Relaxed structures: Fm-3m Cu(100) on I41md NbP(001)

9 cells of Cu(100) on 5 of NbP(001), with [01-1] along [2-10]; the film is strained by −1.5% and −1.5% in the plane and +2.0% along its normal. The learned potential PET-MAD placed the film on the substrate, for up to three pairs of terminations. DFT then relaxed up to 6 Å on each side of the interface, with the rest of the substrate held and the rest of the film rigid, and the same atoms of each slab alone.

The interface (Cu63Nb25P25), relaxed in r2SCAN+rVV10:
113
Lattice="3.3343 6.6686 0 -6.6686 3.3343 0 0 0 38.4" pbc="T T F"
P -1.667 1.659 6.617
P -5.001 4.993 6.617
P -1.666 4.993 6.617
P 1.668 4.993 6.617
P -1.666 8.327 6.617
Nb -3.331 3.326 7.5
Nb 0.003 3.326 7.5
Nb -3.331 6.66 7.5
Nb 0.003 6.66 7.5
Nb -3.331 9.994 7.5
P 0.002 1.66 9.437
P -3.333 4.994 9.437
P 0.002 4.994 9.437
P -3.333 8.328 9.437
P 0.002 8.328 9.437
Nb -5 3.328 10.402
Nb -1.666 3.328 10.402
Nb -5 6.662 10.402
Nb -1.666 6.662 10.402
Nb 1.668 6.662 10.402
P 0 0 12.292
P -3.334 3.334 12.292
P 0 3.334 12.292
P -3.334 6.669 12.292
P 0 6.669 12.292
Nb -1.667 1.667 13.235
Nb -5.002 5.002 13.235
Nb -1.667 5.002 13.235
Nb 1.667 5.002 13.235
Nb -1.667 8.336 13.235
P -5.004 3.338 15.131
P -1.667 3.33 15.131
P 1.666 3.331 15.133
P -1.668 6.669 15.132
P 1.666 6.672 15.133
Nb -0.001 1.667 16.094
Nb -3.331 5 16.077
Nb -0.002 4.997 16.077
Nb -3.335 8.341 16.077
Nb -0.005 8.337 16.078
P -1.699 1.683 18.005
P -4.97 4.986 18.005
P -1.678 4.977 17.997
P 1.665 5.004 17.993
P -1.659 8.362 17.999
Nb -0.052 0.028 18.871
Nb -3.333 3.334 18.923
Nb 0.053 3.311 18.873
Nb -0.028 6.617 18.878
Nb -3.314 6.72 18.877
Cu -1.186 2.236 20.976
Cu -5.534 4.512 20.966
Cu -2.237 5.556 20.993
Cu -1.147 7.86 20.964
Cu -0.031 4.544 21.124
Cu -4.538 6.72 21.145
Cu -3.359 8.869 21.139
Cu 1.152 6.7 21.155
Cu -3.361 3.377 21.354
Cu -0.545 0.607 22.883
Cu -2.79 1.674 22.924
Cu -5.06 2.802 22.915
Cu 0.494 2.808 22.88
Cu -1.66 3.944 22.918
Cu 1.638 5.04 22.942
Cu -3.935 5.077 22.924
Cu -0.593 6.183 22.879
Cu -2.793 7.234 22.881
Cu -1.139 2.259 24.707
Cu -3.361 3.375 24.696
Cu -5.581 4.488 24.707
Cu -0.03 4.495 24.705
Cu -2.247 5.595 24.707
Cu -4.481 6.707 24.709
Cu 1.093 6.711 24.708
Cu -1.141 7.823 24.707
Cu -3.358 8.922 24.704
Cu -0.582 0.596 26.522
Cu -2.805 1.707 26.522
Cu -5.028 2.819 26.522
Cu 0.529 2.819 26.522
Cu -1.694 3.93 26.522
Cu -3.917 5.041 26.522
Cu 1.641 5.041 26.522
Cu -0.582 6.153 26.522
Cu -2.805 7.264 26.522
Cu -1.138 2.263 28.314
Cu -3.361 3.375 28.314
Cu -5.584 4.486 28.314
Cu -0.027 4.486 28.314
Cu -2.249 5.598 28.314
Cu -4.472 6.709 28.314
Cu 1.085 6.709 28.314
Cu -1.138 7.821 28.314
Cu -3.361 8.932 28.314
Cu -0.584 0.594 30.122
Cu -2.807 1.705 30.122
Cu -5.03 2.817 30.122
Cu 0.527 2.817 30.122
Cu -1.696 3.928 30.122
Cu -3.919 5.04 30.122
Cu 1.639 5.039 30.122
Cu -0.584 6.151 30.122
Cu -2.807 7.262 30.122
Cu -1.139 2.26 31.878
Cu -3.362 3.371 31.878
Cu -5.585 4.483 31.878
Cu -0.028 4.483 31.878
Cu -2.251 5.594 31.878
Cu -4.474 6.706 31.878
Cu 1.083 6.706 31.878
Cu -1.139 7.817 31.878
Cu -3.362 8.929 31.878

The strained slab of Fm-3m Cu(100) alone (Cu63), relaxed in r2SCAN+rVV10:
63
Lattice="3.3343 6.6686 0 -6.6686 3.3343 0 0 0 24" pbc="T T F"
Cu -1.142 2.265 6.59
Cu -3.364 3.378 6.59
Cu -5.587 4.489 6.59
Cu -0.027 4.486 6.59
Cu -2.249 5.6 6.59
Cu -4.473 6.71 6.59
Cu 1.085 6.708 6.59
Cu -1.137 7.822 6.59
Cu -3.36 8.932 6.59
Cu -0.583 0.598 8.356
Cu -2.806 1.709 8.356
Cu -5.029 2.821 8.356
Cu 0.527 2.821 8.356
Cu -1.696 3.932 8.356
Cu -3.918 5.044 8.356
Cu 1.641 5.043 8.356
Cu -0.582 6.154 8.356
Cu -2.805 7.266 8.356
Cu -1.139 2.265 10.172
Cu -3.362 3.377 10.172
Cu -5.585 4.488 10.172
Cu -0.027 4.488 10.172
Cu -2.25 5.599 10.172
Cu -4.473 6.711 10.172
Cu 1.085 6.71 10.172
Cu -1.138 7.822 10.172
Cu -3.361 8.933 10.172
Cu -0.583 0.598 12.001
Cu -2.806 1.71 12.001
Cu -5.029 2.821 12.001
Cu 0.529 2.821 12.001
Cu -1.694 3.932 12.001
Cu -3.917 5.044 12.001
Cu 1.64 5.044 12.001
Cu -0.583 6.155 12.001
Cu -2.806 7.267 12.001
Cu -1.139 2.266 13.793
Cu -3.361 3.377 13.793
Cu -5.584 4.489 13.793
Cu -0.027 4.489 13.793
Cu -2.25 5.6 13.793
Cu -4.473 6.712 13.793
Cu 1.084 6.711 13.793
Cu -1.138 7.823 13.793
Cu -3.361 8.934 13.793
Cu -0.585 0.596 15.602
Cu -2.808 1.708 15.602
Cu -5.03 2.819 15.602
Cu 0.527 2.819 15.602
Cu -1.696 3.93 15.602
Cu -3.919 5.042 15.602
Cu 1.638 5.042 15.602
Cu -0.585 6.153 15.602
Cu -2.808 7.265 15.602
Cu -1.14 2.262 17.357
Cu -3.363 3.374 17.357
Cu -5.586 4.485 17.357
Cu -0.028 4.485 17.357
Cu -2.251 5.597 17.357
Cu -4.474 6.708 17.357
Cu 1.083 6.708 17.357
Cu -1.14 7.82 17.357
Cu -3.363 8.931 17.357
